Relaxed surfaces of Zn3Ni4Te (P4/nmm)

Miller indices refer to the conventional cell with roughly a = 3.8 Å, c = 15.9 Å. A slab's termination, or an adsorbate's site, needn't be the most stable one. Unless it was free, the lattice is the bulk crystal's, which may come from another functional.

A (001) slab (16 Ni, 4 Te and 12 Zn atoms), relaxed in RPBE:
32
Lattice="3.7735 0 0 0 3.7735 0 0 0 43.8268" pbc="T T F"
Te 1.887 0 5.425
Ni 0 0 7.114
Ni 1.887 1.887 7.114
Zn 1.887 0 8.899
Zn 0 1.887 8.864
Ni 0 0 10.605
Ni 1.887 1.887 10.605
Zn 1.887 0 12.334
Zn 0 1.887 12.347
Ni 0 0 14.077
Ni 1.887 1.887 14.077
Zn 1.887 0 15.818
Zn 0 1.887 15.782
Ni 0 0 17.568
Ni 1.887 1.887 17.568
Te 0 1.887 19.256
Te 1.887 0 24.571
Ni 0 0 26.259
Ni 1.887 1.887 26.259
Zn 1.887 0 28.045
Zn 0 1.887 28.009
Ni 0 0 29.75
Ni 1.887 1.887 29.75
Zn 1.887 0 31.48
Zn 0 1.887 31.492
Ni 0 0 33.222
Ni 1.887 1.887 33.222
Zn 0 1.887 34.928
Zn 1.887 0 34.963
Ni 0 0 36.713
Ni 1.887 1.887 36.713
Te 0 1.887 38.401

A (001) slab with H added as an adsorbate (1 H, 32 Ni, 8 Te and 24 Zn atoms), relaxed in RPBE with the first 54 atoms held:
65
Lattice="3.7735 3.7735 0 -3.7735 3.7735 0 0 0 43.8268" pbc="T T F"
Te -1.887 3.773 4.175
Te 1.887 3.773 4.175
Ni 0 0 5.864
Ni -1.887 1.887 5.864
Ni 1.887 1.887 5.864
Ni 0 3.773 5.864
Zn 0 1.887 7.614
Zn -1.887 3.773 7.649
Zn 1.887 3.773 7.649
Zn 0 5.66 7.614
Ni 0 0 9.355
Ni -1.887 1.887 9.355
Ni 1.887 1.887 9.355
Ni 0 3.773 9.355
Zn 0 1.887 11.097
Zn -1.887 3.773 11.084
Zn 1.887 3.773 11.084
Zn 0 5.66 11.097
Ni 0 0 12.827
Ni -1.887 1.887 12.827
Ni 1.887 1.887 12.827
Ni 0 3.773 12.827
Zn 0 1.887 14.532
Zn 0 5.66 14.532
Zn -1.887 3.773 14.568
Zn 1.887 3.773 14.568
Ni 0 0 16.318
Ni -1.887 1.887 16.318
Ni 1.887 1.887 16.318
Ni 0 3.773 16.318
Te 0 1.887 18.006
Te 0 5.66 18.006
Te -1.887 3.773 23.321
Te 1.887 3.773 23.321
Ni 0 0 25.009
Ni -1.887 1.887 25.009
Ni 1.887 1.887 25.009
Ni 0 3.773 25.009
Zn 0 1.887 26.759
Zn -1.887 3.773 26.795
Zn 1.887 3.773 26.795
Zn 0 5.66 26.759
Ni 0 0 28.5
Ni -1.887 1.887 28.5
Ni 1.887 1.887 28.5
Ni 0 3.773 28.5
Zn 0 1.887 30.242
Zn -1.887 3.773 30.23
Zn 1.887 3.773 30.23
Zn 0 5.66 30.242
Ni 0 0 31.972
Ni -1.887 1.887 31.972
Ni 1.887 1.887 31.972
Ni 0 3.773 31.972
Zn -1.887 3.773 33.623
Zn 0 1.886 33.702
Zn 1.887 3.773 33.749
Zn 0 5.66 33.702
Ni -1.886 1.918 35.518
Ni -3.742 3.773 35.518
Ni -0.031 3.773 35.518
Ni -1.886 5.628 35.518
H -1.884 3.771 35.625
Te 0.001 1.886 37.239
Te 0 5.66 37.239

A (001) slab with O2H added as an adsorbate (1 H, 32 Ni, 2 O, 8 Te and 24 Zn atoms), relaxed in RPBE with the first 54 atoms held:
67
Lattice="3.7735 3.7735 0 -3.7735 3.7735 0 0 0 43.8268" pbc="T T F"
Te -1.887 3.773 4.175
Te 1.887 3.773 4.175
Ni 0 0 5.864
Ni -1.887 1.887 5.864
Ni 1.887 1.887 5.864
Ni 0 3.773 5.864
Zn 0 1.887 7.614
Zn -1.887 3.773 7.649
Zn 1.887 3.773 7.649
Zn 0 5.66 7.614
Ni 0 0 9.355
Ni -1.887 1.887 9.355
Ni 1.887 1.887 9.355
Ni 0 3.773 9.355
Zn 0 1.887 11.097
Zn -1.887 3.773 11.084
Zn 1.887 3.773 11.084
Zn 0 5.66 11.097
Ni 0 0 12.827
Ni -1.887 1.887 12.827
Ni 1.887 1.887 12.827
Ni 0 3.773 12.827
Zn 0 1.887 14.532
Zn 0 5.66 14.532
Zn -1.887 3.773 14.568
Zn 1.887 3.773 14.568
Ni 0 0 16.318
Ni -1.887 1.887 16.318
Ni 1.887 1.887 16.318
Ni 0 3.773 16.318
Te 0 1.887 18.006
Te 0 5.66 18.006
Te -1.887 3.773 23.321
Te 1.887 3.773 23.321
Ni 0 0 25.009
Ni -1.887 1.887 25.009
Ni 1.887 1.887 25.009
Ni 0 3.773 25.009
Zn 0 1.887 26.759
Zn -1.887 3.773 26.795
Zn 1.887 3.773 26.795
Zn 0 5.66 26.759
Ni 0 0 28.5
Ni -1.887 1.887 28.5
Ni 1.887 1.887 28.5
Ni 0 3.773 28.5
Zn 0 1.887 30.242
Zn -1.887 3.773 30.23
Zn 1.887 3.773 30.23
Zn 0 5.66 30.242
Ni 0 0 31.972
Ni -1.887 1.887 31.972
Ni 1.887 1.887 31.972
Ni 0 3.773 31.972
Zn 0.012 1.883 33.678
Zn -1.888 3.782 33.714
Zn 1.886 3.768 33.718
Zn -0.007 5.662 33.668
Ni 1.877 5.657 35.402
Ni 0 3.794 35.458
Ni -1.865 5.669 35.498
Ni -0.004 7.523 35.486
Te -0.041 1.904 37.114
Te 0.009 5.679 37.227
O 2.266 2.905 38.688
O 2.557 2.593 40.067
H 2.955 3.431 40.375
